Relaxed point defects in BaAlBO4 (Cm)

Each is one defect in a periodic cell, named by the atoms that it adds and removes. Nearby atoms may have rearranged, and its site needn't be the most stable one. Unless it was free, the lattice is the bulk crystal's, which may come from another functional.

Cr in place of one Al atom (Al7B8Ba8CrO32, charge +3), loosely relaxed in r2SCAN:
56
Lattice="-5.7348 0 8.2793 -8.806 -5.2038 0.0031 8.806 -5.2038 -0.0031" pbc="T T T"
Ba 0.161 -5.207 0.038
O -5.197 -5.211 0.507
B 1.25 -7.681 0.946
B -2.656 -5.183 0.942
O -0.179 -7.738 0.98
B 5.696 -5.193 0.992
O -0.186 -2.693 0.98
B 1.249 -2.743 0.954
O 4.229 -5.206 1.067
O -2.579 -6.381 1.61
O -2.536 -1.199 1.614
O -2.551 -9.195 1.651
O -7.137 -6.573 1.731
O 1.838 -6.629 1.725
O -2.595 -4.011 1.659
O 1.829 -3.802 1.742
Cr -6.148 -5.223 1.805
O -7.127 -3.867 1.76
Al -1.592 -7.807 2.014
Al -1.591 -2.584 2.017
Al 2.841 -5.213 2.09
O -5.303 -5.251 3.175
O -1.121 -7.737 3.663
O 3.308 -5.236 3.747
O -1.12 -2.577 3.668
Ba -11.644 -5.199 4.15
Ba -2.82 -5.205 4.223
Ba 1.507 -7.745 4.25
Ba 1.505 -2.674 4.254
B -1.452 -7.801 5.091
B -1.451 -2.581 5.095
B 2.938 -5.22 5.158
O -2.905 -7.856 5.251
O -7.227 -5.204 5.252
O 1.47 -5.204 5.251
O -2.904 -2.539 5.259
B -5.874 -5.215 5.475
O -5.234 -6.404 5.738
O -5.208 -4.039 5.719
O -9.619 -3.777 5.715
O -0.926 -3.804 5.72
O -5.338 -9.22 5.837
O -9.62 -6.625 5.765
O -0.93 -6.6 5.762
O -5.367 -1.224 5.854
Al -8.756 -5.194 6.143
Al -0.004 -5.197 6.146
Al -4.34 -7.866 6.191
Al -4.344 -2.565 6.192
O 0.314 -5.166 7.842
O -8.326 -5.148 7.848
O -3.97 -7.778 7.903
O -3.974 -2.682 7.902
Ba -1.291 -7.729 8.188
Ba 2.873 -5.209 8.227
Ba -1.29 -2.688 8.185

Cr in place of one Al atom (Al7B8Ba8CrO32, charge +1, atomic moments summing to 1.8 μB), loosely relaxed in r2SCAN:
56
Lattice="-5.7348 0 8.2793 -8.806 -5.2038 0.0031 8.806 -5.2038 -0.0031" pbc="T T T"
Ba -0.023 -5.214 0.002
B -3.019 -5.208 0.947
O -0.137 -7.779 0.999
B 1.321 -7.754 0.951
O -4.572 -5.198 0.964
O 4.276 -5.201 1.034
B 5.752 -5.205 0.978
B 1.323 -2.656 0.953
O -0.136 -2.622 0.998
O -2.511 -9.211 1.649
O -2.554 -6.405 1.629
O -2.542 -4.01 1.62
O -2.52 -1.206 1.644
O -6.992 -6.606 1.713
O 1.877 -6.611 1.66
O -7.002 -3.812 1.705
O 1.867 -3.807 1.658
Al -1.566 -7.798 2.002
Cr -5.981 -5.204 2.027
Al 2.849 -5.205 2.022
Al -1.566 -2.612 1.999
O -1.113 -7.759 3.672
O -5.427 -5.192 3.692
O 3.294 -5.202 3.699
O -1.118 -2.649 3.669
Ba -11.67 -5.203 4.147
Ba 1.504 -7.774 4.19
Ba -2.793 -5.213 4.151
Ba 1.505 -2.643 4.2
B -1.496 -7.803 5.093
B 2.913 -5.204 5.119
B -1.495 -2.61 5.091
O -2.965 -7.81 5.185
O -7.348 -5.206 5.159
B -5.896 -5.202 5.168
O 1.437 -5.208 5.19
O -2.964 -2.605 5.186
O -9.742 -6.615 5.743
O -9.74 -3.798 5.743
O -5.367 -9.206 5.802
O -0.952 -6.61 5.78
O -5.353 -6.402 5.787
O -5.36 -4.005 5.799
O -0.95 -3.804 5.773
O -5.363 -1.201 5.798
Al -8.806 -5.206 6.121
Al -4.396 -7.812 6.161
Al -0.003 -5.207 6.154
Al -4.396 -2.596 6.161
O -8.401 -5.213 7.813
O 0.408 -5.204 7.836
O -3.961 -7.819 7.853
O -3.96 -2.589 7.854
Ba -1.309 -7.772 8.228
Ba -1.296 -2.634 8.233
Ba 3.015 -5.197 8.261

Cr in place of one Al atom (Al7B8Ba8CrO32, charge -1, atomic moments summing to 3.3 μB), loosely relaxed in r2SCAN:
56
Lattice="-5.7348 0 8.2793 -8.806 -5.2038 0.0031 8.806 -5.2038 -0.0031" pbc="T T T"
Ba 0.061 -10.358 0.013
Ba -0.017 -5.237 0.022
Ba -4.544 -2.722 0.072
O -4.52 -5.324 0.855
B -3.064 -5.328 0.888
O -0.259 -2.692 0.881
O -0.18 -7.79 1.014
B 1.305 -7.758 0.961
B 5.717 -5.26 0.993
O 4.234 -5.185 0.999
B 1.214 -2.56 0.989
O -2.554 -4.102 1.528
O 1.802 -3.765 1.639
O -6.936 -3.719 1.558
O -2.508 -9.306 1.721
O -2.561 -6.491 1.661
O 1.811 -6.529 1.664
O -2.667 -1.299 1.683
O -7.318 -6.571 1.769
Al -1.639 -2.684 1.938
Al -1.575 -7.869 2.039
Al 2.806 -5.14 1.997
Cr -5.885 -5.378 2.204
O -1.202 -2.805 3.622
O -1.073 -7.833 3.708
O 3.272 -5.093 3.673
O -5.273 -4.525 3.844
Ba 1.597 -7.794 4.072
Ba -2.812 -5.268 4.091
Ba 1.488 -2.624 4.16
Ba -2.865 -0.08 4.183
B -1.46 -7.868 5.135
O -7.28 -5.203 5.067
B 2.937 -5.137 5.11
B -5.793 -4.97 5.138
B -1.467 -2.701 5.074
O -2.934 -7.899 5.202
O 1.485 -5.302 5.247
O -2.918 -2.686 5.311
O -9.645 -6.67 5.602
O -5.161 -6.22 5.623
O -5.143 -1.051 5.741
O -5.45 -9.074 5.772
O -0.949 -6.675 5.836
O -9.727 -3.872 5.797
O -0.865 -3.862 5.759
Al -4.409 -7.712 6.098
Al -8.722 -5.261 6.074
O -5.531 -3.855 6.078
Al 0.032 -5.29 6.197
Al -4.391 -2.543 6.233
O -4.064 -7.635 7.796
O -8.319 -5.436 7.759
O 0.445 -5.239 7.881
O -3.955 -2.413 7.911
Ba -1.33 -2.631 8.228

Cr in place of one Al atom (Al7B8Ba8CrO32, charge -3, atomic moments summing to 3.5 μB), loosely relaxed in r2SCAN:
56
Lattice="-5.7348 0 8.2793 -8.806 -5.2038 0.0031 8.806 -5.2038 -0.0031" pbc="T T T"
Ba 0.03 -5.314 0.013
Ba -4.41 -7.775 0.112
Ba -8.719 -5.19 0.062
Ba -4.514 -2.707 0.089
O -4.407 -5.266 0.698
B -2.996 -5.178 0.813
O -0.354 -2.8 0.825
B 1.404 -7.821 0.922
B 5.76 -5.222 0.993
O 4.28 -5.134 1.045
B 1.101 -2.625 1.046
O -0.075 -7.843 1.069
O -2.344 -6.383 1.446
O -6.807 -3.761 1.495
O 1.958 -6.581 1.564
O -2.405 -9.271 1.684
O -2.639 -4.021 1.674
O 1.655 -3.878 1.684
O -2.622 -1.24 1.709
O -7.573 -6.659 1.877
Al -1.529 -7.803 2.006
Al 2.829 -5.129 2.018
Al -1.63 -2.65 1.996
Cr -5.862 -5.629 2.066
O -1.074 -7.674 3.683
O 3.237 -5.371 3.695
O -1.191 -2.674 3.684
O -5.348 -4.627 3.856
Ba -2.929 -5.311 4.008
Ba -7.15 -2.668 3.977
Ba -7.209 -7.765 4.16
Ba 5.877 -5.201 4.166
B -1.457 -7.802 5.115
O -7.321 -5.199 5.087
B 2.895 -5.23 5.124
B -5.833 -5.013 5.139
B -1.499 -2.65 5.134
O -2.918 -7.853 5.196
O 1.439 -5.257 5.236
O -2.972 -2.616 5.31
O -5.37 -9.171 5.7
O -9.701 -6.624 5.747
O -5.252 -6.287 5.689
O -9.737 -3.845 5.677
O -0.958 -3.847 5.787
O -0.961 -6.652 5.875
O -5.282 -1.135 5.856
Al -4.414 -7.759 6.045
Al -8.74 -5.197 6.091
O -5.502 -3.915 6.09
Al -0.005 -5.24 6.195
Al -4.416 -2.578 6.292
O -4.055 -7.721 7.738
O -8.187 -5.028 7.724
O 0.451 -5.24 7.874
O -3.99 -2.47 7.981

Cr in place of one Al atom (Al7B8Ba8CrO32, charge -2, atomic moments summing to 3.8 μB), loosely relaxed in r2SCAN:
56
Lattice="-5.7348 0 8.2793 -8.806 -5.2038 0.0031 8.806 -5.2038 -0.0031" pbc="T T T"
Ba 0.018 -5.279 0.028
Ba -8.715 -5.166 0.034
Ba -4.558 -2.757 0.104
O -4.476 -5.326 0.688
B -3.055 -5.322 0.82
O -0.293 -2.762 0.832
B 1.352 -7.781 0.964
B 5.734 -5.264 0.984
O 4.255 -5.175 1.008
B 1.171 -2.558 0.995
O -0.131 -7.827 1.073
O -2.583 -4.103 1.536
O -6.841 -3.726 1.517
O -2.528 -6.492 1.615
O 1.798 -3.779 1.608
O -2.475 -9.316 1.713
O 1.864 -6.542 1.658
O -2.653 -1.301 1.683
O -7.467 -6.603 1.814
Al -1.638 -2.701 1.93
Al -1.566 -7.869 2.038
Al 2.822 -5.128 1.996
Cr -5.892 -5.469 2.265
O -1.217 -2.811 3.623
O -1.085 -7.836 3.715
O 3.276 -5.092 3.673
O -5.274 -4.49 3.911
Ba -2.862 -5.274 4.046
Ba -7.198 -2.628 4.04
Ba -7.299 -7.75 4.14
Ba -2.872 -0.075 4.177
B -1.478 -7.861 5.141
O -7.288 -5.158 5.101
B 2.921 -5.128 5.105
B -1.469 -2.702 5.08
O -2.955 -7.893 5.192
O 1.473 -5.316 5.232
B -5.801 -4.936 5.175
O -2.923 -2.667 5.323
O -9.639 -6.66 5.597
O -5.18 -6.2 5.676
O -5.141 -1.032 5.742
O -5.476 -9.063 5.769
O -0.969 -6.671 5.84
O -9.76 -3.876 5.803
O -0.882 -3.858 5.772
Al -4.427 -7.706 6.092
Al -8.724 -5.244 6.087
O -5.54 -3.832 6.139
Al 0.023 -5.287 6.19
Al -4.398 -2.526 6.248
O -8.21 -5.409 7.731
O -4.075 -7.636 7.786
O 0.459 -5.25 7.872
O -3.968 -2.358 7.925
Ba -1.36 -2.615 8.269

Cr in place of one Al atom (Al7B8Ba8CrO32, atomic moments summing to 2.7 μB), loosely relaxed in r2SCAN:
56
Lattice="-5.7348 0 8.2793 -8.806 -5.2038 0.0031 8.806 -5.2038 -0.0031" pbc="T T T"
Ba -0.038 -5.216 0.026
O -0.203 -7.77 0.938
O -4.571 -5.218 0.931
B -3.086 -5.191 0.93
O -0.206 -2.68 0.938
B 1.275 -7.808 0.957
O 4.247 -5.206 0.981
B 5.729 -5.193 0.987
B 1.268 -2.599 0.968
O 1.82 -6.591 1.612
O -2.546 -6.385 1.593
O -2.6 -3.989 1.633
O 1.861 -3.78 1.637
O -2.59 -9.189 1.698
O -7.194 -6.583 1.738
O -7.099 -3.783 1.721
O -2.559 -1.188 1.683
Al -1.593 -7.792 1.986
Al 2.815 -5.204 1.975
Al -1.596 -2.603 1.988
Cr -5.995 -5.233 2.124
O 3.276 -5.247 3.648
O -1.117 -7.684 3.655
O -1.109 -2.683 3.656
O -5.258 -5.358 3.825
Ba -2.711 -5.186 4.118
Ba -2.878 -10.395 4.173
Ba 1.533 -7.774 4.169
Ba 1.542 -2.627 4.184
B -1.472 -7.771 5.088
O -7.302 -5.165 5.117
B 2.937 -5.23 5.079
B -1.456 -2.604 5.09
O -2.94 -7.755 5.214
B -5.819 -5.257 5.194
O 1.47 -5.188 5.211
O -2.92 -2.586 5.224
O -5.265 -9.256 5.725
O -9.681 -6.602 5.703
O -9.726 -3.795 5.684
O -5.349 -1.242 5.737
O -0.893 -6.609 5.802
O -0.903 -3.786 5.793
O -5.455 -6.471 5.936
O -5.286 -4.059 5.858
Al -8.761 -5.182 6.09
Al -4.389 -7.825 6.173
Al 0.036 -5.193 6.183
Al -4.376 -2.614 6.174
O -8.394 -5.153 7.79
O -3.97 -7.917 7.856
O 0.448 -5.176 7.866
O -3.971 -2.487 7.867
Ba -1.348 -7.825 8.248
Ba -1.342 -2.588 8.242
Ba -5.714 -0.003 8.25

Cr in place of one Al atom (Al7B8Ba8CrO32, charge +2, atomic moments summing to 0.9 μB), loosely relaxed in r2SCAN:
56
Lattice="-5.7348 0 8.2793 -8.806 -5.2038 0.0031 8.806 -5.2038 -0.0031" pbc="T T T"
O -5.044 -5.186 0.798
O -0.18 -7.717 0.973
B 1.268 -7.735 0.956
B -2.665 -5.181 0.965
O 4.26 -5.213 1.045
B 5.729 -5.19 0.977
O -0.189 -2.76 0.967
B 1.256 -2.706 0.956
O -2.573 -6.379 1.639
O -2.503 -1.194 1.613
O -2.543 -9.188 1.657
O -7.232 -6.559 1.739
O 1.864 -6.614 1.661
O -2.591 -4.009 1.685
O 1.896 -3.773 1.7
O -7.124 -3.826 1.767
Al -1.574 -7.799 2.017
Cr -6.15 -5.241 1.991
Al -1.569 -2.594 2.017
Al 2.849 -5.211 2.052
O -5.494 -5.358 3.574
O -1.112 -7.75 3.677
O 3.308 -5.255 3.719
O -1.107 -2.581 3.677
Ba -11.635 -5.197 4.144
Ba 1.506 -7.749 4.223
Ba -2.826 -5.199 4.227
Ba 1.512 -2.657 4.239
B -1.461 -7.805 5.107
B 2.918 -5.229 5.129
B -1.452 -2.573 5.108
O -2.916 -7.862 5.234
O -7.252 -5.176 5.245
B -5.832 -5.232 5.152
O 1.441 -5.198 5.203
O -2.905 -2.501 5.247
O -5.169 -4.043 5.632
O -5.258 -6.425 5.731
O -0.956 -3.804 5.748
O -5.346 -9.239 5.806
O -9.614 -6.626 5.785
O -0.953 -6.598 5.786
O -9.644 -3.78 5.75
O -5.405 -1.235 5.831
Al -4.364 -7.868 6.166
Al -8.737 -5.189 6.15
Al -0.007 -5.194 6.15
Al -4.364 -2.573 6.158
O 0.371 -5.153 7.835
O -3.981 -7.846 7.878
O -8.333 -5.153 7.868
O -3.992 -2.626 7.875
Ba -1.312 -7.771 8.234
Ba -5.554 -5.218 8.156
Ba 2.957 -5.206 8.236
Ba -1.319 -2.646 8.22
